Relaxed structures from a DFT study of the aqueous equilibrium [Cu(H2O)6]²⁺ + N2H4 ⇌ [Cu(N2H4)(H2O)5]²⁺ + H2O; ligand, in any protonation state: hydrazine

They can include metastable forms and fragments. Learned potentials proposed many of the starting structures.

A dissolved species (1 Cu, 14 H, 2 N and 5 O atoms, charge +2, doublet), relaxed in B3LYP-D4 in a continuum of water:
22
pbc="F F F"
Cu -0.347 -0.187 0.188
N 0.752 1.299 -0.608
N 1.924 0.782 -1.252
H 0.168 1.748 -1.322
H 0.976 2.016 0.093
H 2.35 1.508 -1.835
H 2.596 0.538 -0.52
O 0.406 -1.425 -1.294
O 1.517 -0.726 1.497
O -1.462 -1.722 0.891
O -2.227 0.488 -1.013
O -1.034 0.972 1.768
H -1.655 -1.654 1.842
H 1.339 -0.69 2.45
H -2.881 -0.222 -1.109
H -0.346 1.495 2.212
H 1.111 -0.823 -1.657
H -1.709 1.615 1.493
H 1.842 -1.627 1.342
H -1.046 -2.592 0.769
H -0.224 -1.58 -2.016
H -2.052 0.787 -1.92

A dissolved species (1 Cu, 12 H, 2 N and 4 O atoms, charge +2, doublet), relaxed in B3LYP-D4 in a continuum of water:
19
pbc="F F F"
Cu 0.395 -0.073 0.469
N 0.024 1.578 -0.629
N 0.021 1.271 -2.03
H -0.842 2.042 -0.328
H 0.794 2.231 -0.446
H -0.88 0.842 -2.254
H 0.098 2.135 -2.575
O -0.261 0.852 2.153
O 1.118 -1.567 1.606
O 1.539 -0.687 -1.084
O -1.522 -1.067 -0.165
H -1.145 1.255 2.098
H 1.398 -1.61 -1.353
H -1.409 -1.978 -0.48
H 0.486 -1.949 2.239
H 1.472 -2.319 1.101
H -0.282 0.285 2.943
H -2.178 -1.131 0.547
H 1.175 -0.111 -1.814

A dissolved species (1 Cu, 10 H, 2 N and 3 O atoms, charge +2, doublet), relaxed in B3LYP-D4 in a continuum of water:
16
pbc="F F F"
Cu -0.005 -0.555 -0.206
N 0.145 1.02 1.038
N -0.534 2.179 0.535
H -0.153 0.777 1.992
H 1.149 1.231 1.086
H -1.511 2.131 0.837
H -0.122 3.025 0.94
O 0.361 -1.845 1.268
O -0.224 -2.07 -1.478
O -0.501 0.721 -1.639
H 0.595 -2.75 0.996
H 0.375 -2.83 -1.376
H 0.133 0.802 -2.373
H -0.516 1.593 -1.142
H 1.014 -1.594 1.945
H -0.207 -1.834 -2.422

A dissolved species (1 Cu, 14 H, 2 N and 5 O atoms, charge +2, doublet), relaxed in B3LYP-D4 in a continuum of water:
22
pbc="F F F"
Cu 0.084 0.111 0.389
N 0.079 0.391 -1.605
N -0.392 -0.778 -2.29
H -0.448 1.234 -1.867
H 1.055 0.548 -1.877
H -0.183 -0.703 -3.29
H -1.41 -0.808 -2.188
O -2.199 -0.319 0.321
O 0.059 -0.189 2.391
O 2.357 0.527 0.618
O -0.332 2.121 0.747
O 0.508 -1.88 -0.018
H -2.448 -1.204 0.632
H -2.716 0.29 0.871
H -0.646 -0.79 2.684
H 0.887 -0.568 2.731
H 2.633 1.406 0.314
H 2.907 -0.093 0.114
H -0.097 2.373 1.656
H 0.133 2.757 0.177
H -0.05 -2.513 0.461
H 0.22 -1.913 -0.971

A dissolved species with 12 outer waters (1 Cu, 38 H, 2 N and 17 O atoms, charge +2, doublet), relaxed in B3LYP-D4 in a continuum of water:
58
pbc="F F F"
Cu 0.072 0.494 0.321
N 1.12 2.05 -0.453
N 2.013 1.66 -1.507
H 0.413 2.673 -0.851
H 1.609 2.57 0.285
H 2.308 2.488 -2.032
H 2.85 1.268 -1.07
O 0.593 -0.593 -1.341
O 2.027 -0.285 1.441
O -1.071 -1.027 0.97
O -1.83 1.537 -0.992
O -0.527 1.614 1.91
H -1.185 -1.028 1.964
H 1.823 -0.5 2.378
H -2.507 0.832 -1.016
H 0.209 1.939 2.489
H 1.056 0.089 -1.887
H -1.024 2.416 1.602
H 2.291 -1.12 0.999
H -0.723 -1.941 0.741
H -0.173 -0.984 -1.855
H -1.555 1.71 -1.927
O 2.305 -2.437 -0.265
H 3.045 -2.786 -0.784
H 1.807 -1.826 -0.857
O 1.294 -0.324 4.108
H 1.409 0.656 4.106
H 1.83 -0.66 4.843
O -1.192 -4.415 -1.994
H -2.006 -4.944 -1.98
H -0.558 -4.943 -2.506
O -1.267 -1.146 3.629
H -1.891 -0.506 4.003
H -0.373 -0.831 3.909
O -1.913 3.595 0.723
H -2.8 3.779 1.067
H -2.038 2.918 0.009
O -0.846 -0.293 -4.811
H -1.514 -0.388 -5.507
H -1.145 -0.883 -4.078
O 1.535 2.332 3.516
H 1.539 3.142 4.048
H 2.323 2.372 2.916
O 3.446 2.017 1.623
H 3.097 1.098 1.503
H 4.375 1.917 1.875
O -3.245 -0.822 -0.689
H -4.115 -1.134 -0.401
H -2.621 -0.974 0.059
O -0.161 -3.469 0.453
H -0.55 -3.838 -0.37
H 0.778 -3.293 0.225
O -1.472 -1.722 -2.578
H -2.227 -1.455 -2.003
H -1.384 -2.695 -2.46
O -0.902 2.101 -3.488
H -0.893 1.273 -4.032
H -1.462 2.72 -3.979

A dissolved species with 12 outer waters (1 Cu, 36 H, 2 N and 16 O atoms, charge +2, doublet), relaxed in B3LYP-D4 in a continuum of water:
55
pbc="F F F"
Cu 0.759 0.478 0.903
N -0.185 1.433 -0.585
N -0.148 0.64 -1.783
H -1.143 1.694 -0.33
H 0.323 2.311 -0.779
H -0.872 -0.077 -1.701
H -0.401 1.229 -2.58
O -0.086 1.603 2.344
O 1.935 -0.436 2.243
O 2.045 -0.173 -0.542
O -0.865 -1.152 0.9
H -1.072 1.717 2.2
H 2.317 -1.106 -0.334
H -0.613 -1.989 0.449
H 1.485 -0.536 3.118
H 2.172 -1.33 1.892
H 0.006 1.131 3.206
H -1.683 -0.822 0.458
H 1.435 -0.156 -1.329
O 1.247 3.786 -1.598
H 2.082 3.258 -1.517
H 1.35 4.529 -0.984
O 0.322 -0.18 4.38
H 0.46 -0.139 5.338
H -0.441 -0.795 4.214
O -1.691 -1.7 3.459
H -1.411 -1.566 2.518
H -1.627 -2.654 3.612
O -3.13 0.04 -0.1
H -3.163 0.593 -0.93
H -3.97 -0.443 -0.067
O -1.349 3.647 -2.727
H -1.316 3.87 -3.669
H -0.42 3.705 -2.419
O -2.681 1.883 1.879
H -2.921 1.195 1.208
H -3.223 1.683 2.657
O 0.025 -3.537 -0.178
H -0.049 -3.67 -1.137
H -0.368 -4.331 0.218
O 4.705 -4.147 0.585
H 4.592 -4.969 1.089
H 4.981 -4.44 -0.298
O -2.523 -0.302 -4.301
H -2.484 -1.195 -3.924
H -1.623 -0.139 -4.627
O 2.484 -2.532 0.616
H 3.257 -3.145 0.583
H 1.686 -3.05 0.369
O -3.212 1.556 -2.333
H -2.547 2.276 -2.408
H -2.971 0.922 -3.047
O 3.442 2.191 -1.225
H 3.082 1.31 -0.984
H 3.997 2.033 -2.003
